Relaxed structures from a DFT study of O3 adsorbed on bare Cu(100)

They can include metastable forms and reference structures, such as a clean host or a free molecule. Learned potentials proposed many of the starting structures, and made any amorphous part.

A slab (Cu64O3), relaxed in r2SCAN+rVV10 with the first 32 atoms held:
67
Lattice="10.07 0 0 0 10.07 0 0 0 22" pbc="T T F"
Cu 1.259 1.259 5
Cu 3.776 1.259 5
Cu 6.294 1.259 5
Cu 8.811 1.259 5
Cu 1.259 3.776 5
Cu 3.776 3.776 5
Cu 6.294 3.776 5
Cu 8.811 3.776 5
Cu 1.259 6.294 5
Cu 3.776 6.294 5
Cu 6.294 6.294 5
Cu 8.811 6.294 5
Cu 1.259 8.811 5
Cu 3.776 8.811 5
Cu 6.294 8.811 5
Cu 8.811 8.811 5
Cu 0 0 6.78
Cu 2.518 0 6.78
Cu 5.035 0 6.78
Cu 7.553 0 6.78
Cu 0 2.518 6.78
Cu 2.518 2.518 6.78
Cu 5.035 2.518 6.78
Cu 7.553 2.518 6.78
Cu 0 5.035 6.78
Cu 2.518 5.035 6.78
Cu 5.035 5.035 6.78
Cu 7.553 5.035 6.78
Cu 0 7.553 6.78
Cu 2.518 7.553 6.78
Cu 5.035 7.553 6.78
Cu 7.553 7.553 6.78
Cu 1.25 1.259 8.563
Cu 3.777 1.259 8.552
Cu 6.303 1.259 8.563
Cu 8.812 1.259 8.577
Cu 1.275 3.787 8.585
Cu 3.776 3.8 8.595
Cu 6.278 3.787 8.585
Cu 8.812 3.761 8.561
Cu 1.274 6.294 8.583
Cu 3.777 6.294 8.589
Cu 6.279 6.294 8.583
Cu 8.812 6.294 8.56
Cu 1.275 8.801 8.585
Cu 3.776 8.788 8.595
Cu 6.278 8.801 8.585
Cu 8.812 8.827 8.561
Cu 0.002 0.002 10.31
Cu 2.522 0.027 10.302
Cu 5.031 0.027 10.302
Cu 7.551 0.002 10.31
Cu 0.002 2.516 10.31
Cu 2.522 2.491 10.302
Cu 5.031 2.491 10.302
Cu 7.551 2.516 10.31
Cu 7.584 5.027 10.29
Cu 10.039 5.027 10.29
Cu 7.584 7.561 10.29
Cu 10.039 7.561 10.29
Cu 2.482 4.961 10.397
Cu 5.071 4.961 10.397
Cu 2.482 7.627 10.397
Cu 5.071 7.627 10.397
O 2.596 6.294 11.808
O 4.958 6.294 11.808
O 3.777 6.294 12.624

A slab (Cu64O3), relaxed in r2SCAN+rVV10 with the first 32 atoms held:
67
Lattice="10.07 0 0 0 10.07 0 0 0 22" pbc="T T F"
Cu 1.259 1.259 5
Cu 3.776 1.259 5
Cu 6.294 1.259 5
Cu 8.811 1.259 5
Cu 1.259 3.776 5
Cu 3.776 3.776 5
Cu 6.294 3.776 5
Cu 8.811 3.776 5
Cu 1.259 6.294 5
Cu 3.776 6.294 5
Cu 6.294 6.294 5
Cu 8.811 6.294 5
Cu 1.259 8.811 5
Cu 3.776 8.811 5
Cu 6.294 8.811 5
Cu 8.811 8.811 5
Cu 0 0 6.78
Cu 2.518 0 6.78
Cu 5.035 0 6.78
Cu 7.553 0 6.78
Cu 0 2.518 6.78
Cu 2.518 2.518 6.78
Cu 5.035 2.518 6.78
Cu 7.553 2.518 6.78
Cu 0 5.035 6.78
Cu 2.518 5.035 6.78
Cu 5.035 5.035 6.78
Cu 7.553 5.035 6.78
Cu 0 7.553 6.78
Cu 2.518 7.553 6.78
Cu 5.035 7.553 6.78
Cu 7.553 7.553 6.78
Cu 6.303 1.259 8.548
Cu 3.8 6.294 8.546
Cu 1.25 1.259 8.566
Cu 3.768 1.259 8.553
Cu 8.825 1.259 8.569
Cu 1.271 3.774 8.579
Cu 3.788 3.797 8.597
Cu 6.283 3.802 8.604
Cu 8.793 3.781 8.575
Cu 1.266 6.294 8.56
Cu 6.29 6.294 8.568
Cu 8.79 6.294 8.572
Cu 1.271 8.814 8.579
Cu 3.788 8.791 8.597
Cu 6.283 8.786 8.604
Cu 8.793 8.807 8.576
Cu 0.003 -0.001 10.313
Cu 2.514 0.016 10.302
Cu 5.039 0.037 10.292
Cu 7.559 0.034 10.302
Cu 0.003 2.519 10.313
Cu 2.514 2.502 10.302
Cu 5.039 2.481 10.292
Cu 7.559 2.484 10.302
Cu -0.001 5.024 10.274
Cu -0.001 7.565 10.274
Cu 2.448 4.988 10.374
Cu 7.625 4.983 10.378
Cu 2.448 7.6 10.374
Cu 7.625 7.605 10.378
Cu 5.004 4.965 10.458
Cu 5.004 7.623 10.458
O 3.628 6.294 11.105
O 6.423 5.555 11.745
O 6.423 7.032 11.745

A slab (Cu64O3), relaxed in rev-vdW-DF2 with the first 32 atoms held:
67
Lattice="10.204 0 0 0 10.204 0 0 0 22.2926" pbc="T T F"
Cu 1.276 1.276 5.067
Cu 3.826 1.276 5.067
Cu 6.378 1.276 5.067
Cu 8.928 1.276 5.067
Cu 1.276 3.826 5.067
Cu 3.826 3.826 5.067
Cu 6.378 3.826 5.067
Cu 8.928 3.826 5.067
Cu 1.276 6.378 5.067
Cu 3.826 6.378 5.067
Cu 6.378 6.378 5.067
Cu 8.928 6.378 5.067
Cu 1.276 8.928 5.067
Cu 3.826 8.928 5.067
Cu 6.378 8.928 5.067
Cu 8.928 8.928 5.067
Cu 0 0 6.87
Cu 2.551 0 6.87
Cu 5.102 0 6.87
Cu 7.653 0 6.87
Cu 0 2.551 6.87
Cu 2.551 2.551 6.87
Cu 5.102 2.551 6.87
Cu 7.653 2.551 6.87
Cu 0 5.102 6.87
Cu 2.551 5.102 6.87
Cu 5.102 5.102 6.87
Cu 7.653 5.102 6.87
Cu 0 7.653 6.87
Cu 2.551 7.653 6.87
Cu 5.102 7.653 6.87
Cu 7.653 7.653 6.87
Cu 1.276 1.276 8.686
Cu 3.81 1.275 8.669
Cu 6.378 1.276 8.668
Cu 8.946 1.277 8.669
Cu 1.276 3.818 8.672
Cu 3.838 3.843 8.695
Cu 6.378 3.842 8.692
Cu 8.918 3.844 8.695
Cu 1.276 6.378 8.661
Cu 3.852 6.378 8.707
Cu 6.378 6.378 8.697
Cu 8.904 6.378 8.707
Cu 1.276 8.938 8.672
Cu 3.838 8.912 8.695
Cu 6.378 8.913 8.692
Cu 8.919 8.913 8.695
Cu 0.003 0 10.444
Cu 5.095 0.032 10.42
Cu 7.663 0.033 10.42
Cu 5.094 2.518 10.42
Cu 7.661 2.519 10.42
Cu 0.002 2.554 10.444
Cu 2.55 2.552 10.444
Cu 0.028 5.107 10.435
Cu 2.525 5.105 10.435
Cu 2.525 7.649 10.435
Cu 0.028 7.651 10.435
Cu 2.55 10.202 10.444
Cu 5.024 5.06 10.528
Cu 7.732 5.061 10.528
Cu 5.024 7.693 10.528
Cu 7.731 7.695 10.528
O 6.379 5.184 11.948
O 6.377 7.573 11.948
O 6.378 6.378 12.768

A slab (Cu64O3), relaxed in vdW-DF2 with the first 32 atoms held:
67
Lattice="10.6168 0 0 0 10.6168 0 0 0 23.1946" pbc="T T F"
Cu 1.327 1.327 5.271
Cu 3.981 1.327 5.271
Cu 6.636 1.327 5.271
Cu 9.289 1.327 5.271
Cu 1.327 3.981 5.271
Cu 3.981 3.981 5.271
Cu 6.636 3.981 5.271
Cu 9.289 3.981 5.271
Cu 1.327 6.636 5.271
Cu 3.981 6.636 5.271
Cu 6.636 6.636 5.271
Cu 9.289 6.636 5.271
Cu 1.327 9.289 5.271
Cu 3.981 9.289 5.271
Cu 6.636 9.289 5.271
Cu 9.289 9.289 5.271
Cu 0 0 7.148
Cu 2.655 0 7.148
Cu 5.308 0 7.148
Cu 7.963 0 7.148
Cu 0 2.655 7.148
Cu 2.655 2.655 7.148
Cu 5.308 2.655 7.148
Cu 7.963 2.655 7.148
Cu 0 5.308 7.148
Cu 2.655 5.308 7.148
Cu 5.308 5.308 7.148
Cu 7.963 5.308 7.148
Cu 0 7.963 7.148
Cu 2.655 7.963 7.148
Cu 5.308 7.963 7.148
Cu 7.963 7.963 7.148
Cu 1.328 1.327 9.038
Cu 3.959 1.326 9.012
Cu 6.636 1.327 9.01
Cu 9.313 1.328 9.012
Cu 1.328 3.967 9.014
Cu 3.995 4.004 9.049
Cu 6.636 4.005 9.049
Cu 9.277 4.005 9.049
Cu 1.328 6.636 8.997
Cu 6.636 6.636 9.041
Cu 1.328 9.306 9.014
Cu 3.995 9.267 9.049
Cu 6.636 9.266 9.049
Cu 9.277 9.268 9.049
Cu 4.019 6.636 9.073
Cu 9.253 6.636 9.073
Cu 5.296 0.042 10.824
Cu 7.978 0.044 10.824
Cu 5.295 2.61 10.824
Cu 7.976 2.612 10.824
Cu 0.043 5.312 10.845
Cu 2.612 5.309 10.845
Cu 0.043 7.963 10.845
Cu 2.612 7.961 10.845
Cu 0.006 0.002 10.857
Cu 2.651 0 10.857
Cu 0.005 2.655 10.857
Cu 2.65 2.654 10.857
Cu 5.17 5.244 10.975
Cu 8.102 5.246 10.975
Cu 5.17 8.024 10.975
Cu 8.101 8.027 10.975
O 6.637 5.396 12.336
O 6.635 7.877 12.336
O 6.636 6.636 13.189

A slab (Cu64O3), relaxed in rev-vdW-DF2 with the first 32 atoms held:
67
Lattice="10.204 0 0 0 10.204 0 0 0 22.2926" pbc="T T F"
Cu 1.276 1.276 5.067
Cu 3.826 1.276 5.067
Cu 6.378 1.276 5.067
Cu 8.928 1.276 5.067
Cu 1.276 3.826 5.067
Cu 3.826 3.826 5.067
Cu 6.378 3.826 5.067
Cu 8.928 3.826 5.067
Cu 1.276 6.378 5.067
Cu 3.826 6.378 5.067
Cu 6.378 6.378 5.067
Cu 8.928 6.378 5.067
Cu 1.276 8.928 5.067
Cu 3.826 8.928 5.067
Cu 6.378 8.928 5.067
Cu 8.928 8.928 5.067
Cu 0 0 6.87
Cu 2.551 0 6.87
Cu 5.102 0 6.87
Cu 7.653 0 6.87
Cu 0 2.551 6.87
Cu 2.551 2.551 6.87
Cu 5.102 2.551 6.87
Cu 7.653 2.551 6.87
Cu 0 5.102 6.87
Cu 2.551 5.102 6.87
Cu 5.102 5.102 6.87
Cu 7.653 5.102 6.87
Cu 0 7.653 6.87
Cu 2.551 7.653 6.87
Cu 5.102 7.653 6.87
Cu 7.653 7.653 6.87
Cu 3.851 6.378 8.65
Cu 1.267 1.276 8.676
Cu 3.818 1.276 8.664
Cu 6.386 1.276 8.658
Cu 8.943 1.276 8.677
Cu 1.288 3.824 8.69
Cu 3.839 3.848 8.708
Cu 8.91 3.831 8.686
Cu 6.366 3.853 8.715
Cu 1.284 6.378 8.669
Cu 6.373 6.378 8.679
Cu 8.907 6.378 8.682
Cu 1.288 8.931 8.69
Cu 3.839 8.908 8.708
Cu 6.366 8.902 8.715
Cu 8.911 8.925 8.686
Cu 0.002 0 10.447
Cu 2.546 0.015 10.437
Cu 5.106 0.035 10.427
Cu 7.66 0.035 10.435
Cu 2.546 2.536 10.437
Cu 5.106 2.516 10.427
Cu 7.66 2.517 10.435
Cu 0.002 2.551 10.447
Cu 0.001 5.09 10.407
Cu 0.001 7.665 10.408
Cu 7.73 5.046 10.509
Cu 2.483 5.056 10.505
Cu 2.483 7.699 10.505
Cu 7.73 7.709 10.509
Cu 5.067 5.037 10.585
Cu 5.067 7.719 10.586
O 3.666 6.378 11.252
O 6.509 5.634 11.878
O 6.509 7.121 11.879

A slab (Cu64O3), relaxed in vdW-DF2 with the first 32 atoms held:
67
Lattice="10.6168 0 0 0 10.6168 0 0 0 23.1946" pbc="T T F"
Cu 1.327 1.327 5.271
Cu 3.981 1.327 5.271
Cu 6.636 1.327 5.271
Cu 9.289 1.327 5.271
Cu 1.327 3.981 5.271
Cu 3.981 3.981 5.271
Cu 6.636 3.981 5.271
Cu 9.289 3.981 5.271
Cu 1.327 6.636 5.271
Cu 3.981 6.636 5.271
Cu 6.636 6.636 5.271
Cu 9.289 6.636 5.271
Cu 1.327 9.289 5.271
Cu 3.981 9.289 5.271
Cu 6.636 9.289 5.271
Cu 9.289 9.289 5.271
Cu 0 0 7.148
Cu 2.655 0 7.148
Cu 5.308 0 7.148
Cu 7.963 0 7.148
Cu 0 2.655 7.148
Cu 2.655 2.655 7.148
Cu 5.308 2.655 7.148
Cu 7.963 2.655 7.148
Cu 0 5.308 7.148
Cu 2.655 5.308 7.148
Cu 5.308 5.308 7.148
Cu 7.963 5.308 7.148
Cu 0 7.963 7.148
Cu 2.655 7.963 7.148
Cu 5.308 7.963 7.148
Cu 7.963 7.963 7.148
Cu 1.316 1.327 9.022
Cu 3.969 1.327 9.008
Cu 6.647 1.327 9
Cu 9.309 1.327 9.02
Cu 1.341 3.974 9.035
Cu 9.262 3.989 9.037
Cu 1.334 6.636 9.012
Cu 4.018 6.636 8.983
Cu 6.635 6.636 9.003
Cu 9.26 6.636 9.04
Cu 1.341 9.297 9.035
Cu 9.262 9.283 9.038
Cu 4 4.005 9.066
Cu 6.621 4.019 9.08
Cu 4 9.266 9.066
Cu 6.621 9.253 9.08
Cu 5.316 0.043 10.839
Cu 7.976 0.046 10.843
Cu 5.316 2.611 10.839
Cu 7.976 2.608 10.843
Cu 0.005 5.289 10.812
Cu 0.004 7.983 10.812
Cu 0.002 0.004 10.856
Cu 2.643 0.024 10.851
Cu 2.642 2.631 10.851
Cu 0.002 2.651 10.856
Cu 2.544 5.216 10.942
Cu 2.544 8.056 10.942
Cu 5.244 5.188 11.042
Cu 8.089 5.226 10.953
Cu 8.088 8.046 10.953
Cu 5.244 8.084 11.042
O 3.776 6.636 11.522
O 6.757 5.854 12.258
O 6.757 7.417 12.258
